Relaxed surfaces of Hf2ZnAl3 (P63/mmc)

Miller indices refer to the conventional cell with roughly a = 5.2 Å, c = 8.5 Å. A slab's termination, or an adsorbate's site, needn't be the most stable one. Unless it was free, the lattice is the bulk crystal's, which may come from another functional.

A (10-10) slab (18 Al, 12 Hf and 6 Zn atoms), relaxed in r2SCAN:
36
Lattice="5.2479 0 0 0 8.4567 0 0 0 28.6344" pbc="T T F"
Zn 0 4.236 7.89
Al 1.314 6.369 8.277
Al 3.934 6.369 8.277
Al 0 1.944 8.803
Hf 2.624 0.544 9.111
Hf 2.624 3.678 9.066
Al 2.624 6.335 10.492
Hf 0 7.889 10.504
Hf 0 4.789 10.627
Al 1.275 2.131 11.196
Al 3.973 2.131 11.196
Zn 2.624 0.02 12.034
Zn 2.624 4.239 12.062
Al 1.285 6.36 12.838
Al 3.963 6.36 12.838
Hf 0 0.595 13.546
Al 2.624 2.124 13.573
Hf 0 3.654 13.572
Hf 2.624 4.823 15.088
Al 0 6.353 15.061
Hf 2.624 7.882 15.062
Al 1.339 2.131 15.796
Al 3.908 2.131 15.796
Zn 0 0.01 16.572
Zn 0 4.248 16.601
Al 1.349 6.359 17.438
Al 3.899 6.359 17.438
Hf 2.624 0.561 18.007
Al 0 2.106 18.143
Hf 2.624 3.661 18.13
Hf 0 4.773 19.524
Hf 0 7.906 19.569
Al 2.624 6.172 19.831
Al 1.31 2.141 20.357
Al 3.938 2.141 20.357
Zn 2.624 0.007 20.744

A (10-10) slab (18 Al, 12 Hf and 6 Zn atoms), relaxed in r2SCAN with the first 12 atoms held:
36
Lattice="5.2479 0 0 0 8.4567 0 0 0 27.8596" pbc="T T F"
Zn 2.624 0 12.045
Zn 2.624 4.228 12.045
Al 1.282 6.343 12.82
Al 3.966 6.343 12.82
Hf 0 0.578 13.56
Al 2.624 2.114 13.594
Hf 0 3.651 13.56
Al 0 6.343 15.04
Hf 2.624 4.806 15.075
Hf 2.624 7.879 15.075
Al 1.342 2.114 15.815
Al 3.906 2.114 15.815
Zn 0 4.291 7.812
Zn 0 8.394 7.812
Al 1.337 6.343 8.198
Al 3.91 6.343 8.198
Al 0 2.114 8.872
Hf 2.624 0.522 9.069
Hf 2.624 3.706 9.069
Al 2.624 6.343 10.459
Hf 0 4.798 10.593
Hf 0 7.887 10.593
Al 1.283 2.114 11.22
Al 3.965 2.114 11.22
Zn 0 4.234 16.582
Zn 0 8.451 16.582
Al 1.355 6.343 17.41
Al 3.893 6.343 17.41
Hf 2.624 0.552 18.128
Al 0 2.114 18.13
Hf 2.624 3.677 18.128
Hf 0 4.807 19.538
Hf 0 7.878 19.538
Al 2.624 6.343 19.765
Al 1.314 2.114 20.31
Al 3.934 2.114 20.31

A (11-20) slab (24 Al, 16 Hf and 8 Zn atoms), relaxed in r2SCAN:
48
Lattice="8.4567 0 0 0 9.0896 0 0 0 25.436" pbc="T T F"
Al 2.114 4.06 7.571
Al 6.343 5.03 7.571
Al 2.114 1.564 8.625
Al 6.343 7.526 8.625
Zn 0 0 8.907
Zn 4.228 0 8.907
Hf 4.744 3.077 8.866
Hf 7.941 3.077 8.866
Hf 0.515 6.013 8.866
Hf 3.713 6.013 8.866
Al 6.343 0.798 9.995
Al 2.114 8.292 9.995
Al 2.114 3.746 10.092
Al 6.343 5.344 10.092
Hf 0.573 1.529 11.396
Hf 3.655 1.529 11.396
Al 6.343 2.989 11.416
Zn 0 4.545 11.449
Zn 4.228 4.545 11.449
Al 2.114 6.101 11.416
Hf 4.801 7.56 11.396
Hf 7.884 7.56 11.396
Al 6.343 0.751 12.634
Al 2.114 8.338 12.634
Al 2.114 3.793 12.802
Al 6.343 5.296 12.802
Zn 0 0 13.987
Zn 4.228 0 13.987
Al 2.114 1.556 14.02
Hf 4.801 3.015 14.04
Hf 7.884 3.015 14.04
Hf 0.573 6.074 14.04
Hf 3.655 6.074 14.04
Al 6.343 7.534 14.02
Al 6.343 0.799 15.344
Al 2.114 8.291 15.344
Al 2.114 3.747 15.441
Al 6.343 5.342 15.441
Zn 0 4.545 16.529
Zn 4.228 4.545 16.529
Hf 0.515 1.468 16.57
Hf 3.713 1.468 16.57
Hf 4.744 7.622 16.57
Hf 7.941 7.622 16.57
Al 6.343 2.981 16.811
Al 2.114 6.108 16.811
Al 6.343 0.485 17.865
Al 2.114 8.605 17.865

A (0001) slab (12 Al, 8 Hf and 4 Zn atoms), relaxed in r2SCAN with the first 12 atoms held:
24
Lattice="5.2479 0 0 -2.6239 4.5448 0 0 0 30.3769" pbc="T T F"
Al 1.342 0.775 11.728
Al 3.906 0.775 11.728
Al 2.624 2.995 11.728
Hf 0 3.03 13.265
Zn 0 0 13.843
Hf 2.624 1.515 14.42
Al 0 1.549 15.957
Al -1.282 3.77 15.957
Al 1.282 3.77 15.957
Hf 2.624 1.515 17.493
Zn 0 0 18.071
Hf 0 3.03 18.649
Al 0 1.53 7.591
Al -1.299 3.78 7.591
Al 1.299 3.78 7.591
Hf 2.624 1.515 8.911
Zn 0 0 9.673
Hf 0 3.03 10.198
Al 1.34 0.774 20.205
Al 3.908 0.774 20.205
Al 2.624 2.998 20.205
Hf 0 3.03 21.654
Zn 0 0 22.522
Hf 2.624 1.515 22.72

A (20-21) slab (30 Al, 20 Hf and 10 Zn atoms), relaxed in r2SCAN with the first 20 atoms held:
60
Lattice="5.2479 0 0 2.6239 17.5133 0 0 0 25.457" pbc="T T F"
Hf 5.248 6.823 10.858
Zn 2.624 2.904 11.373
Hf 2.624 16.499 11.889
Al 2.624 0.46 12.321
Al 3.966 9.23 12.271
Al 6.53 9.23 12.271
Hf 5.248 12.022 12.255
Zn 2.624 6.988 12.471
Al 2.624 13.515 12.62
Hf 5.248 1.953 12.686
Al 1.282 4.745 12.67
Al 3.966 4.745 12.67
Hf 5.248 14.99 13.052
Zn 2.624 11.071 13.568
Hf 5.248 7.152 14.084
Hf 2.624 2.676 14.449
Al 2.624 8.627 14.516
Al 3.966 17.397 14.466
Al 6.53 17.397 14.466
Zn 2.624 15.155 14.665
Hf 2.624 0.178 7.669
Al 5.248 1.627 7.752
Al 3.876 10.403 7.857
Al 6.62 10.403 7.857
Hf 2.624 13.187 7.981
Al 5.248 14.819 8.01
Zn 5.248 8.168 8.187
Al 1.31 5.908 8.271
Al 3.938 5.908 8.271
Hf 2.624 3.091 8.365
Hf 2.624 16.17 8.758
Zn 5.248 12.287 9.085
Hf 2.624 8.312 9.596
Hf 5.248 3.845 10.006
Al 1.27 1.078 10.057
Al 3.978 1.078 10.057
Al 5.248 9.844 10.117
Zn 5.248 16.324 10.283
Al 2.624 5.351 10.399
Al 3.911 14.087 10.445
Al 6.585 14.087 10.445
Hf 2.624 11.314 10.481
Al 5.248 4.141 14.818
Hf 5.248 10.152 14.811
Al 3.974 12.896 14.904
Al 6.522 12.896 14.904
Hf 2.624 5.676 15.341
Zn 5.248 1.693 15.834
Hf 5.248 15.341 16.18
Hf 2.624 10.867 16.585
Zn 5.248 5.815 16.745
Al 1.318 8.046 16.697
Al 3.929 8.046 16.697
Hf 2.624 0.798 16.938
Al 2.624 16.699 16.909
Al 1.372 3.58 17.072
Al 3.876 3.58 17.072
Al 5.248 12.495 17.287
Hf 2.624 13.845 17.284
Zn 5.248 10.022 17.585

A (10-11) slab (18 Al, 12 Hf and 6 Zn atoms), relaxed in r2SCAN with the first 12 atoms held:
36
Lattice="5.2479 0 0 2.6239 9.6005 0 0 0 26.3427" pbc="T T F"
Al 2.624 4.169 11.533
Hf 2.624 7.241 11.503
Zn 2.624 1.573 11.897
Hf 5.248 5.506 12.291
Al 5.248 8.578 12.261
Hf 5.248 0.347 12.958
Al 1.282 3.069 13.58
Al 3.966 3.069 13.58
Zn 2.624 5.298 13.899
Al 3.966 7.527 14.217
Al 6.53 7.527 14.217
Hf 2.624 0.648 14.839
Al 5.247 6.497 7.46
Hf 5.248 9.311 7.67
Al 5.248 1.088 7.952
Zn 5.247 3.643 8.081
Hf 2.624 7.636 8.336
Hf 2.624 2.472 8.983
Al 3.919 5.234 9.572
Al 6.577 5.234 9.571
Zn 5.248 7.435 9.946
Al 1.263 0.107 10.175
Al 3.984 0.107 10.175
Hf 5.248 2.79 10.813
Hf 5.248 5.078 15.464
Al 5.248 1.998 15.554
Zn 2.624 9.035 15.864
Al 2.624 6.401 16.255
Hf 2.623 3.333 16.405
Hf 5.248 7.811 16.986
Al 1.349 0.841 17.666
Al 3.897 0.841 17.665
Zn 5.247 3.194 17.794
Al 3.944 5.424 18.225
Al 6.551 5.424 18.224
Hf 2.624 8.043 18.648

A (21-30) slab (36 Al, 24 Hf and 12 Zn atoms), relaxed in r2SCAN with the first 30 atoms held:
72
Lattice="8.4567 0 0 0 13.8846 0 0 0 26.3996" pbc="T T F"
Al 2.114 4.452 11.228
Al 2.114 11.439 11.189
Zn 0 9.918 11.482
Zn 4.228 9.918 11.482
Al 6.343 1.499 11.736
Al 6.343 8.396 11.775
Al 2.114 13.862 12.029
Hf 0.578 6.942 12.055
Hf 3.651 6.942 12.055
Hf 4.806 3.967 12.627
Hf 7.879 3.967 12.627
Al 6.343 10.932 12.653
Al 2.114 2.513 12.907
Al 2.114 9.41 12.946
Zn 0 0.992 13.2
Zn 4.228 0.992 13.2
Al 6.343 6.458 13.454
Al 6.343 13.355 13.493
Al 2.114 4.936 13.746
Hf 0.578 11.901 13.772
Hf 3.651 11.901 13.772
Hf 4.806 8.926 14.345
Hf 7.879 8.926 14.345
Al 6.343 2.006 14.371
Al 2.114 7.472 14.625
Al 2.114 0.485 14.664
Zn 0 5.951 14.918
Zn 4.228 5.951 14.918
Al 6.343 4.429 15.21
Al 6.343 11.416 15.171
Al 6.343 9.594 7.624
Al 2.114 8.687 7.797
Al 6.343 12.239 8.117
Zn 4.316 13.705 8.346
Zn 8.369 13.705 8.346
Hf 0.522 10.844 8.703
Hf 3.706 10.844 8.703
Al 6.343 1.015 9.164
Al 2.114 6.433 9.317
Hf 4.735 7.956 9.273
Hf 7.95 7.956 9.273
Al 2.114 13.444 9.375
Zn 0.019 4.98 9.907
Zn 4.209 4.98 9.907
Al 6.343 3.479 10.003
Al 6.343 10.441 10.02
Al 2.114 8.859 10.328
Hf 0.522 1.978 10.385
Hf 3.706 1.978 10.385
Al 6.343 5.978 10.849
Hf 4.795 12.877 10.972
Hf 7.89 12.877 10.972
Hf 0.553 2.964 15.494
Hf 3.675 2.964 15.494
Al 2.114 9.884 15.583
Hf 4.786 0.014 15.988
Hf 7.899 0.014 15.988
Al 6.343 7.005 16.071
Al 2.114 5.435 16.346
Zn 4.244 10.897 16.49
Zn 8.441 10.897 16.49
Al 2.114 12.435 16.487
Al 6.343 2.401 17.012
Al 2.114 1.103 17.116
Hf 0.518 7.862 17.139
Hf 3.711 7.862 17.139
Al 6.343 9.424 17.056
Hf 4.775 5.005 17.673
Hf 7.91 5.005 17.673
Al 2.114 3.556 18.012
Al 6.343 7.188 18.599
Al 2.114 6.115 18.799

A (11-21) slab (30 Al, 20 Hf and 10 Zn atoms), relaxed in r2SCAN with the first 21 atoms held:
60
Lattice="9.0896 0 0 4.5448 8.8544 0 0 0 27.5018" pbc="T T F"
Hf 3.03 1.931 11.686
Zn 9.09 2.483 11.857
Hf 6.06 3.035 12.028
Al 0.775 0.066 12.512
Al 5.32 0.084 12.455
Al 10.639 4.502 12.484
Hf 6.06 5.97 12.939
Zn 9.09 6.522 13.11
Hf 12.119 7.073 13.281
Al 3.77 4.123 13.708
Al 7.54 8.541 13.737
Al 8.315 4.105 13.765
Hf 7.575 1.154 14.192
Zn 4.545 1.706 14.363
Hf 1.515 2.257 14.534
Al 6.094 3.725 14.99
Al 9.864 8.143 15.018
Al 5.32 8.161 14.961
Hf 10.605 5.192 15.445
Zn 4.545 5.744 15.616
Hf 7.575 6.296 15.787
Al 9.6 1.494 7.533
Hf 6.037 7.545 8.101
Zn 9.051 7.988 8.35
Hf 12.182 8.544 8.436
Al 2.965 1.243 8.605
Al 8.46 5.583 8.635
Al 3.648 5.759 8.593
Hf 7.634 2.708 9.255
Zn 4.451 3.256 9.395
Hf 10.594 3.747 9.518
Al 5.335 0.914 9.913
Al 6.092 5.243 9.896
Al 0.813 0.846 9.973
Hf 10.624 6.727 10.452
Zn 4.556 7.26 10.642
Hf 7.558 7.822 10.795
Al 7.535 0.469 11.248
Al 3.768 4.876 11.234
Al 8.314 4.918 11.169
Al 8.309 3.35 16.234
Al 12.081 7.757 16.228
Al 3.785 3.319 16.304
Hf 3.028 0.397 16.712
Zn 9.097 0.958 16.844
Hf 6.086 1.486 16.949
Al 5.353 7.374 17.506
Al 1.554 2.988 17.553
Al 9.871 7.334 17.561
Hf 6.059 4.424 18.015
Zn 9.004 4.986 18.054
Hf 3.065 5.531 18.213
Al 3.84 2.623 18.809
Al 8.328 2.51 18.902
Al 7.513 6.974 18.87
Hf 12.155 8.542 19.057
Zn 4.512 0.178 19.269
Hf 1.512 0.635 19.386
Al 6.09 1.982 19.911
Al 5.042 6.707 19.94

A (11-22) slab (30 Al, 20 Hf and 10 Zn atoms), relaxed in r2SCAN:
60
Lattice="9.0896 0 0 0 9.9527 0 0 0 26.1476" pbc="T T F"
Al 2.993 0.513 7.656
Hf 7.609 1.736 8.429
Hf 6.033 6.65 8.426
Al 8.47 4.645 8.487
Al 3.617 4.902 8.538
Al 5.276 9.626 8.509
Al 0.758 9.727 8.472
Zn 4.506 2.218 8.646
Zn 0.122 7.076 8.717
Hf 3.084 7.72 8.949
Hf 1.501 2.633 8.984
Al 6.096 4.017 9.642
Al 7.546 8.955 9.662
Hf 3.004 0.309 10.635
Hf 1.534 5.295 10.566
Zn 0.011 0.818 10.831
Al 8.307 3.359 10.792
Al 5.319 8.329 10.792
Al 3.77 3.322 10.853
Zn 4.56 5.799 10.86
Al 0.792 8.284 10.859
Hf 6.077 1.319 11.07
Hf 7.561 6.292 11.092
Al 1.547 2.634 11.965
Al 2.999 7.598 11.98
Hf 6.06 3.919 12.786
Hf 7.579 8.91 12.759
Al 3.769 1.959 13.049
Al 8.309 1.913 13.09
Zn 0 4.418 13.074
Al 0.78 6.924 13.058
Al 5.321 6.878 13.099
Zn 4.545 9.395 13.074
Hf 3.03 4.918 13.362
Hf 1.511 9.88 13.388
Al 6.09 1.239 14.168
Al 7.543 6.203 14.182
Hf 1.529 2.545 15.056
Hf 3.012 7.518 15.078
Al 8.298 0.552 15.288
Zn 4.53 3.037 15.288
Al 5.32 5.515 15.295
Zn 9.079 8.019 15.316
Al 3.771 0.508 15.356
Al 0.782 5.478 15.356
Hf 6.086 8.528 15.512
Hf 7.556 3.542 15.581
Al 2.994 4.82 16.506
Al 1.544 9.834 16.486
Hf 6.006 1.116 17.199
Hf 7.588 6.203 17.163
Zn 8.967 1.761 17.431
Zn 4.584 6.619 17.502
Al 5.472 3.935 17.61
Al 3.814 9.163 17.638
Hf 3.057 2.187 17.722
Al 0.62 4.191 17.66
Hf 1.481 7.101 17.718
Al 8.332 9.062 17.676
Al 6.097 8.324 18.491

A (10-13) slab (30 Al, 20 Hf and 10 Zn atoms), relaxed in r2SCAN with the first 24 atoms held:
60
Lattice="5.2479 0 0 2.6239 16.044 0 0 0 26.3051" pbc="T T F"
Hf 2.624 8.278 11.004
Al 3.966 11.004 11.121
Al 6.53 11.004 11.121
Hf 5.248 13.76 11.219
Zn 5.248 6.686 11.311
Hf 2.624 15.656 11.403
Al 1.282 2.368 11.502
Al 3.966 2.368 11.502
Hf 2.624 5.094 11.619
Al 5.248 9.117 12.291
Zn 2.624 12.777 12.509
Al 2.624 0.393 12.727
Hf 5.248 4.416 13.399
Al 1.342 7.142 13.516
Al 3.906 7.142 13.516
Hf 2.624 9.898 13.615
Zn 2.624 2.824 13.707
Hf 5.248 11.794 13.798
Al 3.966 14.55 13.897
Al 6.53 14.55 13.897
Hf 5.248 1.232 14.014
Al 2.624 5.255 14.687
Zn 5.248 8.915 14.904
Al 2.624 12.575 15.122
Al 2.624 1.084 7.647
Zn 5.248 4.138 7.827
Al 2.624 8.36 8.086
Hf 5.248 12.091 8.741
Al 3.936 14.989 8.715
Al 6.56 14.989 8.715
Hf 5.248 1.554 8.842
Zn 2.624 10.664 8.82
Hf 2.624 3.499 9.015
Al 1.335 6.255 9.03
Al 3.913 6.255 9.03
Hf 5.248 8.939 9.239
Al 2.624 13.034 9.867
Zn 2.624 0.596 10.196
Al 5.248 4.289 10.364
Hf 2.624 0.557 15.822
Al 1.278 3.234 15.919
Al 3.97 3.234 15.919
Hf 5.248 5.995 16.043
Zn 2.624 15.053 16.071
Hf 2.624 7.947 16.203
Al 3.909 10.683 16.28
Al 6.586 10.683 16.28
Hf 5.248 13.407 16.431
Al 5.248 1.388 17.311
Zn 2.624 4.939 17.418
Al 5.248 8.69 17.524
Hf 2.624 12.639 18.119
Hf 2.624 2.146 18.293
Al 3.978 15.291 18.304
Al 6.518 15.291 18.304
Hf 5.248 4.115 18.433
Zn 5.248 11.254 18.528
Al 1.313 6.757 18.67
Al 3.935 6.757 18.67
Hf 2.624 9.603 18.661

A (20-21) slab (60 Al, 40 Hf and 20 Zn atoms), relaxed in r2SCAN:
120
Lattice="10.4957 0 0 2.6239 17.5133 0 0 0 25.9727" pbc="T T F"
Zn 10.496 3.953 7.868
Hf 2.665 0.16 8.184
Hf 7.831 0.159 8.184
Al 10.495 1.48 8.183
Al 5.249 1.63 8.263
Al 3.875 10.388 8.377
Al 6.621 10.389 8.376
Al 9.124 10.394 8.369
Al 11.867 10.394 8.371
Hf 2.626 13.185 8.493
Hf 7.869 13.18 8.497
Al 5.249 14.807 8.528
Al 10.494 14.808 8.529
Al 1.343 5.935 8.711
Al 9.152 5.934 8.712
Zn 10.495 8.149 8.72
Zn 5.249 8.158 8.713
Al 3.961 5.912 8.836
Al 6.534 5.912 8.836
Hf 2.622 3.098 8.887
Hf 7.873 3.098 8.888
Hf 2.624 16.156 9.266
Hf 7.872 16.165 9.282
Zn 5.248 12.279 9.596
Zn 10.495 12.281 9.594
Hf 2.624 8.304 10.116
Hf 7.872 8.304 10.118
Hf 5.248 3.85 10.545
Al 1.275 1.074 10.561
Al 3.978 1.078 10.578
Al 6.517 1.077 10.58
Al 9.221 1.073 10.562
Hf 10.495 3.819 10.64
Al 5.248 9.843 10.632
Al 10.495 9.843 10.622
Zn 5.247 16.324 10.796
Zn 10.497 16.322 10.801
Al 2.608 5.348 10.917
Al 7.888 5.349 10.917
Hf 2.624 11.31 10.994
Hf 7.872 11.31 10.995
Al 3.912 14.082 10.953
Al 6.583 14.083 10.958
Al 9.16 14.081 10.957
Al 11.832 14.08 10.952
Hf 5.248 6.818 11.434
Hf 10.496 6.813 11.394
Zn 2.627 2.9 11.906
Zn 7.869 2.9 11.907
Hf 2.622 16.503 12.406
Hf 7.873 16.501 12.422
Al 2.623 0.454 12.846
Al 7.872 0.453 12.849
Al 3.963 9.234 12.772
Al 6.533 9.235 12.773
Al 9.213 9.227 12.764
Al 11.778 9.226 12.763
Hf 5.248 12.026 12.782
Hf 10.496 12.024 12.781
Zn 2.608 6.988 12.986
Zn 7.887 6.988 12.986
Al 2.624 13.523 13.123
Al 7.873 13.522 13.126
Hf 5.248 1.949 13.191
Hf 10.496 1.951 13.191
Al 1.283 4.748 13.209
Al 3.963 4.74 13.2
Al 6.533 4.741 13.201
Al 9.213 4.749 13.209
Hf 5.247 14.988 13.551
Hf 10.497 14.986 13.567
Zn 2.627 11.075 14.066
Zn 7.869 11.075 14.067
Hf 5.248 7.157 14.539
Hf 10.496 7.162 14.579
Hf 2.624 2.665 14.978
Hf 7.872 2.665 14.979
Al 3.959 17.407 15.016
Al 6.537 17.406 15.015
Al 9.208 17.406 15.019
Al 11.783 17.408 15.02
Al 2.608 8.627 15.055
Al 7.888 8.627 15.056
Zn 2.623 15.167 15.172
Zn 7.873 15.165 15.177
Al 5.248 4.132 15.341
Hf 10.496 10.156 15.332
Al 10.496 4.132 15.351
Hf 5.248 10.125 15.427
Al 3.979 12.898 15.393
Al 6.518 12.897 15.394
Al 9.221 12.901 15.412
Al 11.77 12.902 15.41
Hf 2.624 5.672 15.855
Hf 7.872 5.671 15.857
Zn 5.247 1.696 16.377
Zn 10.497 1.694 16.379
Hf 5.247 15.323 16.691
Hf 10.496 15.333 16.707
Al 3.961 8.063 17.136
Al 6.534 8.063 17.137
Hf 2.622 10.878 17.084
Hf 7.874 10.878 17.086
Zn 5.247 5.817 17.26
Zn 10.496 5.826 17.253
Al 1.344 8.041 17.261
Al 9.152 8.041 17.262
Al 2.626 16.681 17.444
Al 7.87 16.682 17.444
Hf 2.626 0.795 17.475
Hf 7.87 0.791 17.48
Al 1.372 3.581 17.604
Al 3.875 3.586 17.597
Al 6.62 3.587 17.596
Al 9.124 3.581 17.602
Al 5.247 12.345 17.71
Al 10.496 12.495 17.789
Hf 2.665 13.816 17.788
Hf 7.831 13.815 17.789
Zn 10.496 10.022 18.105
